Relaxed structures from a DFT study of P on N's site in YAl3N4 (Cm)

They can include metastable forms and reference structures, such as a clean host or a free molecule. Learned potentials proposed many of the starting structures, and made any amorphous part.

A periodic cell (Al27N35PY9, charge -4), relaxed in DD-RSH-CAM:
72
Lattice="0 -9.8123 0 9.1326 0 5.0285 -8.6343 -4.9061 5.0669" pbc="T T T"
N 0.062 -8.07 1.412
N 0.008 -4.761 1.395
N 0.042 -1.69 1.42
Al 1.77 -4.842 2.111
Al 1.828 -7.698 2.187
Al 1.686 -1.936 2.292
Al -1.395 -8.151 2.547
Al -1.416 -11.463 2.551
Al -1.392 -4.876 2.578
N 2.866 -3.37 2.707
Al 4.767 -3.315 2.718
Al 4.822 -6.619 2.82
N -1.374 -9.807 3.516
N 5.096 -8.286 3.65
N -4.653 -6.497 3.642
N -1.432 -6.542 3.575
N 5.026 -4.932 3.606
N -1.421 -3.243 3.605
N 5.048 -1.66 3.597
N -4.641 -9.81 3.719
N -4.695 -3.211 3.757
N 1.062 -8.156 4.045
N 0.969 -4.951 4.028
Al -5.515 -4.896 4.004
N 1.047 -11.447 4.082
Al -5.596 -8.15 4.126
Al -5.637 -11.358 4.204
Al 0.246 -9.8 4.51
Al 6.616 -8.199 4.635
Al 0.203 -6.559 4.57
Al 6.542 -4.906 4.592
Al 0.22 -3.291 4.575
Al 6.578 -1.671 4.606
Y 3.102 -4.904 4.697
Y 3.18 -8.191 4.772
Y 3.184 -1.719 4.768
Y -8.41 -8.133 5.004
Y -8.42 -11.346 5.109
Y -2.903 -9.844 5.112
Y -2.996 -6.549 5.149
Y -8.326 -14.694 5.228
Y -2.964 -13.144 5.183
N -6.256 -11.18 5.982
N 3.362 -9.873 6.13
N 3.365 -6.546 6.125
N 3.359 -3.311 6.181
N -2.582 -8.199 6.431
N -2.33 -4.955 6.422
N -2.599 -11.494 6.462
N 0.003 -9.832 6.478
N 6.088 -8.18 6.5
N 0.097 -6.578 6.529
P -5.666 -4.894 6.545
N 6.087 -4.888 6.508
N 0.093 -3.273 6.535
N 6.079 -1.648 6.491
Al 5.071 -6.529 6.912
Al 5.045 -9.823 6.954
Al 5.05 -3.257 6.978
Al -0.847 -11.469 7.18
Al 1.844 -9.839 7.225
Al -0.842 -8.192 7.152
Al -0.671 -4.936 7.197
Al 1.889 -6.572 7.258
Al 1.873 -3.255 7.306
Al -3.457 -4.954 7.826
N 1.945 -8.213 8.137
N 1.919 -11.439 8.216
N 1.934 -4.92 8.276
N -1.239 -8.196 9.041
N -1.25 -11.457 9.067
N -1.15 -4.949 9.112

A periodic cell (Al27N35PY9, charge +1, atomic moments summing to 0.6 μB), relaxed in r2SCAN:
72
Lattice="0 -9.8123 0 9.1326 0 5.0285 -8.6343 -4.9061 5.0669" pbc="T T T"
Y 0.002 -0.014 0.004
N 0.066 -8.16 1.349
N 0.118 -4.916 1.403
N 0.065 -1.675 1.352
Al 1.827 -4.916 2.138
Al 1.695 -7.94 2.197
Al 1.696 -1.89 2.199
Al -1.377 -8.177 2.515
Al -1.376 -4.917 2.502
Al -1.378 -1.657 2.518
N -1.23 -9.823 3.46
N 4.847 -8.141 3.521
N -1.282 -6.548 3.505
N 4.73 -4.917 3.463
N -1.283 -3.288 3.509
N 4.85 -1.696 3.52
N 7.127 -9.822 3.949
N -4.667 -6.568 3.88
N -4.668 -3.255 3.878
N -4.634 -9.819 3.963
N 1.201 -8.137 4.016
N 1.235 -4.915 4.007
N 1.199 -1.693 4.018
Al -5.548 -4.913 4.154
Al -5.531 -11.444 4.448
Al -5.53 -8.195 4.449
Al 0.361 -9.821 4.498
Al 0.33 -6.531 4.542
Al 6.332 -4.916 4.492
Al 0.329 -3.3 4.545
Al 6.387 -8.08 4.608
Al 6.39 -1.753 4.608
Y 3.203 -8.204 4.976
Y 3.196 -4.916 5.042
Y 3.204 -1.629 4.973
Y -2.809 -13.121 5.099
Y -8.596 -11.423 5.07
Y -2.714 -9.823 5.074
Y -8.594 -8.22 5.069
Y -2.803 -6.529 5.096
N 3.358 -6.59 6.342
N 3.357 -3.243 6.341
N -2.573 -11.469 6.414
N 3.356 -9.824 6.351
N -2.572 -8.179 6.414
N -2.377 -4.92 6.405
N 0.086 -9.822 6.521
N 6.039 -8.185 6.538
N 0.126 -6.583 6.537
P -5.798 -4.914 6.524
N 6.012 -4.915 6.499
N 0.125 -3.251 6.539
N 6.04 -1.646 6.539
N -5.839 -11.398 6.582
N -5.84 -8.244 6.582
Al 5.049 -9.821 7.126
Al 5.064 -6.572 7.088
Al -0.685 -4.918 7.121
Al 5.063 -3.258 7.088
Al -0.866 -11.453 7.155
Al -0.865 -8.191 7.155
Al 1.87 -6.603 7.445
Al 1.869 -3.23 7.445
Al 1.87 -9.823 7.463
Al -4.025 -11.449 7.552
Al -4.025 -8.198 7.551
Al -3.268 -4.918 7.964
N 1.897 -4.917 8.358
N 1.999 -11.441 8.468
N 2.001 -8.205 8.468
N -1.38 -11.422 9.041
N -1.378 -8.222 9.041
